Relaxed structures: P6/mmm YGa2(0001) on P-31m SrSb2O6(10-11)

5 cells of YGa2(0001) on 2 of SrSb2O6(10-11), with [1-100] along [2-1-1-3]; the film is strained by +4.3% and −4.9% in the plane and +1.0% along its normal. The learned potential PET-MAD placed the film on the substrate, for up to three pairs of terminations. DFT then relaxed up to 6 Å on each side of the interface, with the rest of the substrate held and the rest of the film rigid, and the same atoms of each slab alone.

The interface (30 Ga, 72 O, 24 Sb, 12 Sr and 15 Y atoms), relaxed in r2SCAN+rVV10:
153
Lattice="2.643 7.0393 0 -10.5722 0 0 0 0 44.8" pbc="T T F"
O -6.843 3.114 6.646
O -1.557 3.114 6.646
O -5.79 0.345 6.684
O -0.504 0.345 6.684
Sb -5.328 2.027 7.338
Sb -0.042 2.027 7.338
O -4.301 3.767 7.374
O 0.985 3.767 7.374
Sr -5.14 6.207 7.702
Sr 0.146 6.207 7.702
O -8.85 1.429 8.071
O -3.564 1.429 8.071
Sb -7.911 3.19 8.296
Sb -2.625 3.19 8.296
O -7.272 5.043 8.737
O -1.986 5.043 8.737
O -6.304 2.214 9.03
O -1.018 2.214 9.03
O -4.3 6.155 10.055
O 0.986 6.155 10.055
O -8.613 3.378 10.165
O -3.327 3.378 10.165
Sb -7.928 5.191 10.623
Sb -2.642 5.191 10.623
O -6.942 6.897 10.939
O -1.656 6.897 10.939
Sr -5.266 2.183 11.269
Sr 0.021 2.183 11.269
O -6.282 4.482 11.51
O -0.996 4.482 11.51
Sb -5.286 6.186 11.798
Sb 0 6.186 11.798
O -7.279 0.98 12.237
O -1.992 0.98 12.237
O -3.639 5.215 12.366
O 1.647 5.215 12.366
O -9.576 2.102 13.547
O -4.29 2.102 13.547
O -5.937 6.337 13.677
O -0.651 6.337 13.677
Sb -7.929 1.131 14.116
Sb -2.643 1.131 14.116
O -6.933 2.835 14.403
O -1.647 2.835 14.403
Sr -7.929 5.147 14.696
Sr -2.643 5.147 14.696
O -6.282 0.42 14.988
O -0.996 0.42 14.988
Sb -5.286 2.124 15.275
Sb 0 2.124 15.275
O -4.636 3.957 15.714
O 0.651 3.957 15.714
O -8.925 1.153 15.844
O -3.639 1.153 15.844
O -6.933 5.08 17.025
O -1.647 5.08 17.025
O -5.937 2.275 17.154
O -0.651 2.275 17.154
Sb -5.286 4.109 17.594
Sb 0 4.109 17.594
O -4.29 5.812 17.881
O 0.996 5.812 17.881
Sr -7.929 1.085 18.173
Sr -2.643 1.085 18.173
O -8.925 3.397 18.465
O -3.639 3.397 18.465
Sb -7.929 5.101 18.753
Sb -2.643 5.101 18.753
O -7.279 6.934 19.192
O -1.992 6.934 19.192
O -6.282 4.13 19.321
O -0.996 4.13 19.321
O -6.933 1.017 20.503
O -1.647 1.017 20.503
O -8.58 5.252 20.632
O -3.294 5.252 20.632
Sb -5.286 0.046 21.071
Sb 0 0.046 21.071
O -9.584 1.749 21.349
O -4.274 1.757 21.373
Sr -5.244 4.054 21.769
Sr 0.099 4.073 21.766
O -6.303 6.341 21.918
O -1.039 6.388 22.049
Sb -7.942 1.034 22.209
Sb -2.623 1.086 22.273
O -3.686 7.032 22.741
O -7.266 2.81 22.768
O 1.604 7.025 22.758
O -1.816 2.803 22.869
O -8.593 0.994 24.022
O -3.387 1.182 24.112
O 1.314 4.268 24.246
O -3.799 4.024 24.391
Sr -2.388 6.443 24.635
Sb -7.844 2.803 24.761
Sr -7.726 6.605 24.802
Sb -2.36 2.747 24.869
O -0.796 1.774 25.423
O -1.438 4.457 25.498
Sb -5.467 4.227 25.723
Sb 0.583 4.528 26.112
O 0.555 6.441 26.149
O -7.856 4.622 26.696
O -2.908 2.499 26.824
O -2.952 6.621 27.022
O -9.488 0.9 27.265
Y -1.131 0.94 27.485
Y -4.848 1.595 27.762
Y -2.198 4.689 27.797
Y -5.254 6.629 27.864
Y -8.545 2.961 28.07
O -6.957 1.553 28.282
Ga -3.554 0.009 29.872
Ga -0.445 2.849 29.9
Ga -4.179 4.24 29.897
Ga -7.807 5.654 29.986
Ga 0.443 5.111 30.098
Ga -2.737 2.307 30.281
Ga -9.653 0.906 30.438
Ga -7.239 1.393 30.363
Ga -3.164 6.454 30.544
Ga -6.426 3.776 30.553
Y -1.355 0.379 32.172
Y -4.941 1.852 32.194
Y -8.773 3.294 32.163
Y -1.795 4.548 32.176
Y -5.551 6.037 32.192
Ga -9.6 0.857 34.234
Ga -7.285 1.383 34.227
Ga -2.728 2.265 34.234
Ga -0.413 2.79 34.227
Ga -6.428 3.673 34.234
Ga -4.113 4.198 34.227
Ga 0.444 5.081 34.234
Ga -7.813 5.606 34.227
Ga -3.256 6.489 34.234
Ga -0.941 7.014 34.227
Y -1.306 0.414 36.284
Y -5.006 1.822 36.284
Y -8.707 3.23 36.284
Y -1.835 4.638 36.284
Y -5.535 6.046 36.284
Ga -9.605 0.851 38.159
Ga -7.288 1.38 38.151
Ga -2.733 2.259 38.159
Ga -0.416 2.788 38.151
Ga -6.433 3.666 38.159
Ga -4.116 4.196 38.151
Ga 0.439 5.074 38.159
Ga -7.816 5.604 38.151
Ga -3.262 6.482 38.159
Ga -0.944 7.012 38.151

The strained slab of P6/mmm YGa2(0001) alone (30 Ga and 15 Y atoms), relaxed in r2SCAN+rVV10:
45
Lattice="2.643 7.0393 0 -10.5722 0 0 0 0 23.04" pbc="T T F"
Y -1.369 0.276 6.549
Y -5.067 1.688 6.549
Y -8.764 3.109 6.548
Y -1.891 4.519 6.547
Y -5.596 5.917 6.549
Ga -7.36 1.218 8.303
Ga -0.487 2.626 8.298
Ga -4.185 4.033 8.299
Ga -7.886 5.441 8.31
Ga -1.016 6.85 8.312
Ga -9.675 0.698 8.56
Ga -2.802 2.105 8.559
Ga -6.501 3.513 8.56
Ga 0.369 4.921 8.561
Ga -3.333 6.329 8.56
Y -1.393 0.224 10.528
Y -5.093 1.632 10.527
Y -8.793 3.041 10.526
Y -1.922 4.448 10.526
Y -5.622 5.855 10.527
Ga -9.68 0.676 12.572
Ga -7.365 1.201 12.564
Ga -2.808 2.084 12.572
Ga -0.493 2.609 12.564
Ga -6.508 3.492 12.572
Ga -4.193 4.017 12.564
Ga 0.364 4.9 12.572
Ga -7.894 5.425 12.564
Ga -3.337 6.308 12.572
Ga -1.022 6.833 12.564
Y -1.386 0.233 14.622
Y -5.087 1.641 14.622
Y -8.787 3.049 14.622
Y -1.915 4.457 14.622
Y -5.615 5.865 14.622
Ga -9.685 0.67 16.496
Ga -7.368 1.199 16.488
Ga -2.813 2.077 16.496
Ga -0.496 2.607 16.488
Ga -6.513 3.485 16.496
Ga -4.196 4.015 16.488
Ga 0.358 4.893 16.496
Ga -7.897 5.423 16.488
Ga -3.342 6.301 16.496
Ga -1.025 6.83 16.488
